Relaxed surfaces of Fe3Pd4 (I4/mmm)

Miller indices refer to the conventional cell with roughly a = 2.7 Å, c = 26.2 Å. A slab's termination, or an adsorbate's site, needn't be the most stable one. Unless it was free, the lattice is the bulk crystal's, which may come from another functional.

A (107) slab (15 Fe and 20 Pd atoms, net moment 55.1 μB), relaxed in r2SCAN:
35
Lattice="2.7204 0 0 -1.3602 16.2202 0 0 0 23.2121" pbc="T T F"
Pd 0 15.092 7.146
Pd 0 1.388 7.176
Pd 0 5.942 7.213
Pd 0 10.553 7.186
Fe 1.36 3.591 7.345
Fe 1.36 8.201 7.342
Fe 1.36 12.829 7.287
Fe 1.36 2.057 9.346
Fe 1.36 6.678 9.343
Fe 1.36 11.274 9.315
Pd 0 4.371 9.447
Pd 0 8.983 9.442
Pd 0 13.537 9.37
Pd 1.36 16.019 9.438
Pd 0 11.896 11.522
Fe 1.36 0.424 11.592
Pd 0 2.736 11.609
Fe 1.36 5.042 11.606
Pd 0 7.348 11.603
Fe 1.36 9.66 11.621
Pd 1.36 14.408 11.69
Pd 0 1.101 13.77
Pd 0 5.713 13.765
Pd 0 10.286 13.774
Pd 1.36 12.768 13.842
Fe 1.36 3.406 13.869
Fe 1.36 8.027 13.866
Fe 0 15.03 13.897
Fe 1.36 1.883 15.87
Fe 1.36 6.493 15.867
Fe 0 13.475 15.925
Pd 0 4.142 15.999
Pd 0 8.696 16.036
Pd 1.36 15.752 16.026
Pd 1.36 11.212 16.066

A (001) slab (3 Fe and 4 Pd atoms, net moment 11 μB), relaxed in r2SCAN:
7
Lattice="2.7204 0 0 0 2.7204 0 0 0 25.3267" pbc="T T F"
Pd 0 0 7.171
Fe 1.36 1.36 8.94
Pd 0 0 10.815
Fe 1.36 1.36 12.663
Pd 0 0 14.512
Fe 1.36 1.36 16.387
Pd 0 0 18.155

A (110) slab (18 Fe and 24 Pd atoms, net moment 66.4 μB), relaxed in r2SCAN:
42
Lattice="3.8472 0 0 -1.9236 13.1316 0 0 0 23.898" pbc="T T F"
Pd 1.924 1.864 7.142
Pd 1.924 5.451 7.083
Pd 0 7.68 7.083
Pd 0 11.267 7.142
Fe 0 0 7.32
Fe 0 3.729 7.306
Fe 1.924 9.403 7.306
Fe 1.924 0 9.048
Pd 0 5.564 9.027
Pd 1.924 7.567 9.027
Pd 0 1.857 9.078
Fe 1.924 3.73 9.058
Fe 0 9.402 9.058
Pd 1.924 11.275 9.078
Fe 0 0 10.996
Pd 1.924 1.869 10.991
Fe 0 3.734 10.98
Pd 1.924 5.523 10.983
Pd 0 7.608 10.983
Fe 1.924 9.397 10.98
Pd 0 11.263 10.991
Fe 1.924 0 12.902
Pd 0 1.869 12.907
Fe 1.924 3.734 12.918
Pd 0 5.523 12.915
Pd 1.924 7.608 12.915
Fe 0 9.397 12.918
Pd 1.924 11.263 12.907
Fe 0 0 14.85
Pd 1.924 1.857 14.82
Fe 0 3.73 14.84
Fe 1.924 9.402 14.84
Pd 0 11.275 14.82
Pd 1.924 5.564 14.871
Pd 0 7.567 14.871
Fe 1.924 0 16.578
Fe 1.924 3.729 16.592
Fe 0 9.403 16.592
Pd 0 1.864 16.756
Pd 0 5.451 16.815
Pd 1.924 7.68 16.815
Pd 1.924 11.267 16.756

A (217) slab (27 Fe and 36 Pd atoms, net moment 99.3 μB), relaxed in r2SCAN:
63
Lattice="6.083 0 0 0.6083 13.8047 0 0 0 23.6026" pbc="T T F"
Pd 1.871 3.79 7.243
Pd 5.528 7.668 7.194
Pd 1.257 9.955 7.177
Pd 4.902 13.682 7.24
Fe 6.067 1.907 7.441
Fe 3.691 5.842 7.415
Fe 3.033 11.798 7.373
Pd 3 8.088 8.248
Pd 4.849 10.253 8.173
Pd 1.786 0.311 8.267
Pd 5.438 4.214 8.279
Fe 1.195 6.165 8.333
Fe 3.641 2.248 8.386
Fe 0.599 12.161 8.366
Pd 5.478 0.638 9.546
Fe 1.207 2.625 9.484
Pd 3.049 4.567 9.523
Fe 4.864 6.573 9.452
Pd 0.62 8.457 9.478
Pd 2.446 10.589 9.485
Fe 4.229 12.509 9.468
Fe 4.873 3.003 10.645
Pd 0.604 4.958 10.638
Fe 2.438 6.938 10.615
Pd 4.267 8.824 10.643
Pd 6.069 10.989 10.602
Pd 3.031 1.025 10.661
Fe 1.828 12.884 10.65
Pd 0.606 1.408 11.817
Fe 2.433 3.377 11.801
Pd 4.26 5.346 11.786
Fe 6.094 7.311 11.77
Pd 1.823 9.193 11.823
Pd 3.651 11.367 11.78
Fe 5.464 13.249 11.833
Pd 1.835 5.73 12.941
Pd 4.262 1.796 12.965
Fe 6.076 3.752 12.958
Fe 3.646 7.676 12.952
Pd 5.488 9.57 13.001
Pd 1.207 11.735 12.96
Fe 3.037 13.622 12.988
Pd 1.817 2.188 14.08
Fe 3.66 4.129 14.118
Pd 5.472 6.117 14.056
Fe 1.245 8.05 14.135
Pd 3.029 9.97 14.117
Pd 4.854 12.103 14.124
Fe 6.086 0.182 14.151
Fe 1.225 4.507 15.217
Fe 4.876 8.398 15.237
Fe 3.671 0.589 15.27
Pd 5.511 2.541 15.324
Pd 3.08 6.443 15.336
Pd 0.626 10.307 15.43
Pd 2.475 12.472 15.355
Fe 1.176 0.913 16.188
Fe 4.883 4.847 16.161
Fe 2.442 8.762 16.229
Pd 2.996 2.964 16.36
Pd 0.572 6.877 16.363
Pd 4.218 10.604 16.425
Pd 6.03 12.891 16.409

A (105) slab (30 Fe and 40 Pd atoms, net moment 109.9 μB), relaxed in r2SCAN:
70
Lattice="2.7204 0 0 0 29.5764 0 0 0 26.3582" pbc="T T F"
Fe 0 29.421 7.302
Pd 1.36 27.217 7.46
Pd 0 12.506 7.634
Fe 0 24.937 7.94
Fe 1.36 10.27 8.109
Pd 1.36 22.736 8.099
Pd 0 8.066 8.209
Pd 1.36 5.584 8.513
Pd 0 20.268 8.475
Fe 0 3.35 8.943
Fe 1.36 18.065 8.959
Pd 1.36 1.114 9.065
Pd 0 15.817 9.174
Fe 0 28.329 9.47
Fe 1.36 13.572 9.596
Pd 1.36 26.055 9.901
Pd 0 11.357 10.074
Fe 0 23.729 10.125
Fe 1.36 9.012 10.271
Pd 1.36 21.531 10.608
Pd 0 6.8 10.672
Pd 1.36 4.34 10.917
Pd 0 19.076 10.913
Fe 0 2.082 11.167
Fe 1.36 16.818 11.195
Pd 1.36 29.363 11.531
Pd 0 14.531 11.646
Fe 0 27.06 11.954
Fe 1.36 12.265 12.172
Pd 1.36 24.716 12.226
Pd 0 9.968 12.383
Fe 1.36 7.723 12.746
Fe 0 22.494 12.655
Pd 0 5.521 13.104
Pd 1.36 20.31 13.081
Pd 1.36 3.012 13.254
Pd 0 17.799 13.277
Fe 0 0.81 13.613
Fe 1.36 15.615 13.703
Pd 1.36 28.141 13.975
Pd 0 13.393 14.132
Fe 0 25.844 14.186
Fe 1.36 11.049 14.404
Pd 1.36 23.579 14.712
Pd 0 8.746 14.827
Fe 1.36 6.451 15.191
Fe 0 21.292 15.163
Pd 0 4.193 15.441
Pd 1.36 19.033 15.446
Pd 1.36 1.732 15.686
Pd 0 16.579 15.75
Fe 0 29.098 16.087
Fe 1.36 14.38 16.233
Pd 1.36 26.752 16.284
Pd 0 12.054 16.458
Fe 0 24.538 16.763
Fe 1.36 9.78 16.888
Pd 1.36 22.292 17.184
Pd 0 7.419 17.293
Fe 1.36 5.183 17.415
Fe 0 20.044 17.399
Pd 0 2.949 17.845
Pd 1.36 17.841 17.883
Pd 1.36 0.467 18.15
Fe 0 27.839 18.249
Pd 0 15.374 18.259
Fe 1.36 13.172 18.418
Pd 1.36 25.603 18.724
Pd 0 10.892 18.898
Fe 1.36 8.689 19.056

A (109) slab (18 Fe and 24 Pd atoms, net moment 65.7 μB), relaxed in r2SCAN:
42
Lattice="2.7204 0 0 -1.3602 17.9527 0 0 0 25.7923" pbc="T T F"
Pd 0 5.747 7.104
Fe 1.36 7.857 7.538
Pd 0 10.158 7.712
Fe 1.36 12.359 8.105
Pd 0 14.685 8.213
Fe 1.36 16.926 8.563
Pd 1.36 1.213 8.675
Pd 0 3.697 8.976
Fe 1.36 5.97 9.317
Pd 0 8.298 9.716
Fe 1.36 10.582 9.937
Pd 0 12.865 10.284
Fe 1.36 15.148 10.41
Pd 0 17.381 10.717
Pd 0 1.888 11.055
Fe 1.36 4.129 11.21
Pd 0 6.387 11.595
Fe 1.36 8.692 11.954
Pd 0 10.99 12.248
Fe 1.36 13.274 12.523
Pd 0 15.496 12.674
Pd 0 0.005 13.119
Fe 1.36 2.227 13.269
Pd 0 4.51 13.544
Fe 1.36 6.808 13.839
Pd 0 9.113 14.198
Fe 1.36 11.372 14.582
Pd 0 13.613 14.737
Pd 1.36 16.072 15.075
Fe 1.36 0.352 15.383
Pd 0 2.636 15.508
Fe 1.36 4.919 15.855
Pd 0 7.203 16.076
Fe 1.36 9.531 16.476
Pd 0 11.804 16.816
Pd 1.36 14.287 17.117
Fe 0 16.527 17.229
Pd 0 0.815 17.58
Fe 1.36 3.141 17.687
Pd 0 5.342 18.08
Fe 1.36 7.643 18.254
Pd 0 9.753 18.688

A (219) slab (30 Fe and 40 Pd atoms, net moment 110.5 μB), relaxed in r2SCAN:
70
Lattice="6.083 0 0 -1.8249 14.2271 0 0 0 25.2683" pbc="T T F"
Pd 4.296 7.114 7.179
Pd 0.675 3.32 7.508
Fe 2.444 5.37 7.526
Fe 4.846 1.465 7.845
Pd 1.273 13.629 7.813
Pd 3.732 9.832 8.02
Fe -0.651 11.781 8.09
Pd 1.799 7.713 8.178
Fe 0.007 5.783 8.449
Pd 4.232 3.843 8.49
Fe 2.445 1.875 8.767
Pd -1.241 14.176 8.789
Pd 1.234 10.356 9.003
Fe 3.066 12.214 9.05
Pd -0.571 8.175 9.344
Fe 3.652 6.285 9.504
Pd 1.84 4.266 9.728
Fe -0.002 2.344 9.83
Pd 4.271 0.36 10.048
Fe 0.588 12.67 10.132
Pd -1.194 10.75 10.289
Pd 3.053 8.629 10.456
Fe 1.218 6.728 10.603
Pd 5.47 4.755 10.793
Fe 3.659 2.804 10.945
Pd 1.818 0.843 11.123
Fe 4.267 13.132 11.275
Pd 2.425 11.238 11.38
Pd 0.626 9.098 11.604
Fe 4.893 7.204 11.748
Pd 3.05 5.25 11.911
Fe 1.228 3.28 12.101
Pd 5.476 1.333 12.247
Fe 1.824 13.596 12.44
Pd 0.005 11.707 12.527
Pd 4.253 9.542 12.742
Fe 2.434 7.653 12.828
Pd 0.607 5.689 13.021
Fe 4.855 3.742 13.167
Pd 3.033 1.772 13.357
Fe -0.635 14.045 13.52
Pd 3.632 12.152 13.664
Pd 1.833 10.012 13.888
Fe -0.009 8.117 13.993
Pd 4.265 6.179 14.145
Fe 2.424 4.219 14.323
Pd 0.613 2.267 14.475
Fe 4.865 0.294 14.666
Pd 1.205 12.621 14.813
Pd -0.631 10.499 14.979
Fe 3.67 8.58 15.136
Pd 1.812 6.663 15.22
Fe 0.002 4.679 15.438
Pd 4.243 2.756 15.54
Fe 2.431 0.737 15.765
Pd -1.253 13.074 15.925
Fe 1.192 9.035 16.219
Pd 3.024 10.893 16.265
Fe 3.638 5.147 16.502
Pd -0.584 7.073 16.48
Fe -0.007 1.239 16.82
Pd 1.851 3.18 16.778
Pd 2.459 13.536 17.091
Fe -1.174 9.468 17.178
Pd 0.526 11.417 17.248
Fe 1.237 5.558 17.424
Pd 2.985 7.62 17.455
Fe 3.638 1.652 17.742
Pd 5.408 3.702 17.76
Pd -0.038 14.135 18.089

A (105) slab (15 Fe and 20 Pd atoms, net moment 55 μB), relaxed in r2SCAN with the first 13 atoms held:
35
Lattice="2.7204 0 0 -1.3602 14.7882 0 0 0 25.9803" pbc="T T F"
Fe 1.36 11.035 10.888
Pd 0 8.762 11.242
Fe 1.36 6.482 11.593
Pd 0 4.254 11.971
Pd 1.36 1.777 12.22
Fe 1.36 14.337 12.598
Pd 0 12.057 12.949
Fe 1.36 9.784 13.304
Pd 0 7.51 13.658
Fe 1.36 5.231 14.009
Pd 0 3.003 14.387
Pd 1.36 0.526 14.636
Fe 1.36 13.086 15.014
Pd 0 6.789 7.234
Pd 1.36 4.255 7.417
Fe 0 2.058 7.87
Pd 0 14.58 8.127
Fe 1.36 12.257 8.627
Pd 0 10.027 8.821
Fe 1.36 7.731 9.197
Pd 0 5.508 9.563
Pd 1.36 3.034 9.832
Fe 0 0.796 10.143
Pd 0 13.328 10.564
Pd 0 10.782 15.325
Fe 1.36 8.529 15.773
Pd 0 6.245 16.04
Fe 1.36 3.962 16.449
Pd 0 1.648 16.857
Pd 0 14.017 17.105
Fe 1.36 11.853 17.271
Pd 0 9.577 17.773
Fe 1.36 7.341 17.997
Pd 0 5.068 18.47
Fe 1.36 2.867 18.618

A (101) slab (12 Fe and 16 Pd atoms, net moment 44.2 μB), relaxed in r2SCAN:
28
Lattice="2.7204 0 0 -1.3602 13.2018 0 0 0 24.7212" pbc="T T F"
Pd 1.36 1.688 7.25
Pd 1.36 5.201 7.495
Fe 1.36 9.17 8.109
Fe 1.36 13.007 8.523
Fe 0 3.402 8.679
Pd 0 7.187 8.915
Pd 0 10.962 9.349
Pd 1.36 1.536 9.955
Pd 1.36 5.027 10.223
Fe 1.36 8.902 10.514
Fe 1.36 12.66 11.002
Fe 0 3.176 11.52
Pd 0 6.98 11.732
Pd 0 10.64 12.092
Pd 1.36 1.161 12.629
Pd 1.36 4.821 12.989
Fe 1.36 8.625 13.202
Fe 1.36 12.343 13.719
Fe 0 2.899 14.207
Pd 0 6.773 14.499
Pd 0 10.265 14.766
Pd 1.36 0.839 15.372
Pd 1.36 4.613 15.807
Fe 1.36 8.398 16.043
Fe 1.36 11.996 16.198
Fe 0 2.631 16.612
Pd 0 6.599 17.226
Pd 0 10.113 17.471

A (1 1 14) slab (24 Fe and 32 Pd atoms, net moment 88.8 μB), relaxed in r2SCAN:
56
Lattice="3.8472 0 0 0 18.8082 0 0 0 23.8307" pbc="T T F"
Pd 0 13.059 7.149
Pd 0 2.478 7.326
Pd 0 7.852 7.306
Fe 0 10.44 7.348
Pd 0 15.934 7.267
Fe 0 5.024 7.43
Fe 0 18.446 7.442
Pd 1.924 11.641 8.392
Pd 1.924 0.948 8.497
Pd 1.924 6.314 8.504
Pd 1.924 14.475 8.549
Fe 1.924 3.631 8.608
Fe 1.924 8.985 8.559
Fe 1.924 17.087 8.585
Pd 0 10.267 9.831
Fe 0 2.303 9.89
Pd 0 4.969 9.948
Fe 0 7.622 9.892
Pd 0 13.119 9.926
Fe 0 15.754 9.859
Pd 0 18.439 9.956
Fe 1.924 0.938 11.202
Fe 1.924 6.271 11.244
Pd 1.924 8.894 11.195
Fe 1.924 14.368 11.202
Pd 1.924 3.601 11.291
Pd 1.924 11.735 11.291
Pd 1.924 17.052 11.266
Pd 0 7.507 12.54
Pd 0 15.641 12.54
Pd 0 2.19 12.565
Fe 0 4.874 12.628
Pd 0 10.347 12.636
Fe 0 12.97 12.587
Fe 0 18.303 12.628
Pd 1.924 0.803 13.875
Pd 1.924 6.123 13.905
Fe 1.924 11.62 13.939
Pd 1.924 14.273 13.882
Fe 1.924 16.939 13.94
Fe 1.924 3.488 13.972
Pd 1.924 8.975 13.999
Fe 0 2.155 15.246
Fe 0 15.611 15.223
Pd 0 4.767 15.282
Fe 0 10.257 15.272
Pd 0 12.927 15.326
Pd 0 18.294 15.334
Pd 0 7.601 15.439
Fe 1.924 0.796 16.389
Fe 1.924 14.218 16.401
Fe 1.924 8.802 16.483
Pd 1.924 11.39 16.524
Pd 1.924 16.763 16.504
Pd 1.924 3.308 16.564
Pd 1.924 6.183 16.682

A (215) slab (27 Fe and 36 Pd atoms, net moment 99.8 μB), relaxed in r2SCAN with the first 23 atoms held:
63
Lattice="6.083 0 0 -3.0415 13.4792 0 0 0 24.7615" pbc="T T F"
Fe 0 4.995 10.51
Pd 1.825 6.891 10.696
Pd 3.65 9.059 10.818
Fe -0.608 10.954 11.003
Pd 1.217 12.907 11.175
Fe 0 1.373 11.349
Pd 1.825 3.318 11.523
Fe 3.65 5.27 11.695
Pd -0.608 7.165 11.881
Pd 1.217 9.334 12.003
Fe 3.041 11.229 12.188
Pd -1.217 13.181 12.361
Fe 3.65 1.647 12.535
Pd -0.608 3.592 12.708
Fe 1.217 5.544 12.881
Pd 3.041 7.44 13.066
Pd -1.217 9.608 13.188
Fe 0.608 11.503 13.374
Pd 2.433 13.456 13.546
Fe 1.217 1.922 13.72
Pd 3.041 3.867 13.894
Fe -1.217 5.819 14.066
Pd 0.608 7.714 14.251
Pd 3.126 5.986 7.242
Pd -1.163 8.283 7.333
Fe 0.608 10.127 7.662
Pd 2.475 12.031 7.677
Fe 1.241 0.577 8.032
Pd 3.064 2.538 8.001
Fe 4.908 4.502 8.299
Pd 0.599 6.309 8.276
Pd 2.428 8.523 8.341
Fe -1.825 10.41 8.676
Pd -0.031 12.364 8.741
Fe 4.826 0.835 8.979
Pd 0.558 2.78 9.095
Fe 2.401 4.726 9.334
Pd 4.269 6.64 9.527
Pd 0.024 8.752 9.661
Fe 1.81 10.675 9.808
Pd -2.426 12.621 10.02
Fe 2.443 1.11 10.122
Pd 4.264 3.038 10.361
Pd 2.418 9.871 14.395
Fe -1.827 11.742 14.58
Pd 3.031 0.257 14.697
Fe 4.872 2.176 14.925
Pd 0.602 4.15 15.034
Fe 2.467 6.103 15.236
Pd -1.778 8.07 15.494
Pd 0.048 10.143 15.649
Fe 1.855 12.043 15.733
Pd 0.643 0.498 15.966
Fe 2.438 2.451 16.058
Pd 4.294 4.366 16.324
Fe -0.002 6.349 16.365
Pd 1.804 8.196 16.662
Fe -0.651 12.295 16.694
Pd 3.601 10.475 16.758
Pd 4.213 0.811 17.047
Fe 0.011 2.713 17.026
Fe 3.649 6.575 17.319
Pd 1.768 4.746 17.376

A (215) slab (27 Fe and 36 Pd atoms, net moment 99.8 μB), relaxed in r2SCAN with the first 23 atoms held:
63
Lattice="6.083 0 0 -3.0415 13.4792 0 0 0 24.7747" pbc="T T F"
Fe 3.041 11.229 10.523
Pd -1.217 13.181 10.696
Fe 3.65 1.647 10.87
Pd -0.608 3.592 11.043
Fe 1.217 5.544 11.216
Pd 3.041 7.44 11.401
Pd -1.217 9.608 11.523
Fe 0.608 11.503 11.709
Pd 2.433 13.456 11.881
Fe 1.217 1.922 12.055
Pd 3.041 3.867 12.229
Fe -1.217 5.819 12.401
Pd 0.608 7.714 12.586
Pd 2.433 9.883 12.708
Fe -1.825 11.778 12.894
Pd 3.041 0.251 13.066
Fe 4.866 2.196 13.24
Pd 0.608 4.141 13.414
Fe 2.433 6.094 13.586
Pd 4.258 7.989 13.771
Pd 0 10.157 13.894
Fe 1.825 12.052 14.079
Pd 0.608 0.525 14.251
Pd 0.072 12.328 7.248
Pd 0.658 2.736 7.541
Fe 4.862 0.839 7.571
Fe 2.493 4.757 7.899
Pd 4.308 6.599 7.852
Pd 0.034 8.879 7.993
Fe 1.811 10.703 8.339
Pd -2.458 12.608 8.274
Fe 2.425 1.11 8.537
Pd 4.232 3.063 8.626
Fe -0.023 5.006 8.848
Pd 1.776 6.911 8.944
Pd 3.629 9.075 9.043
Fe -0.613 10.947 9.377
Pd 1.217 12.902 9.558
Fe 0.01 1.364 9.656
Pd 1.835 3.31 9.889
Fe 3.646 5.305 10.01
Pd -0.599 7.176 10.201
Pd 1.236 9.302 10.36
Fe 2.43 2.466 14.458
Pd 4.245 4.436 14.567
Fe 0.015 6.369 14.779
Pd 1.808 8.288 14.925
Pd 3.643 10.41 15.076
Fe -0.604 12.308 15.272
Pd 4.323 0.818 15.5
Fe 0.004 2.76 15.595
Pd 1.847 4.676 15.859
Fe 3.651 6.63 15.91
Pd -0.601 8.517 16.242
Pd 1.262 10.661 16.341
Fe 3.063 12.575 16.395
Pd 1.829 1.077 16.605
Fe 3.639 3.011 16.568
Pd -0.657 5.031 16.921
Fe 1.214 6.918 16.929
Pd 3.001 8.731 17.276
Fe 0.532 12.783 17.349
Pd -1.287 10.997 17.427
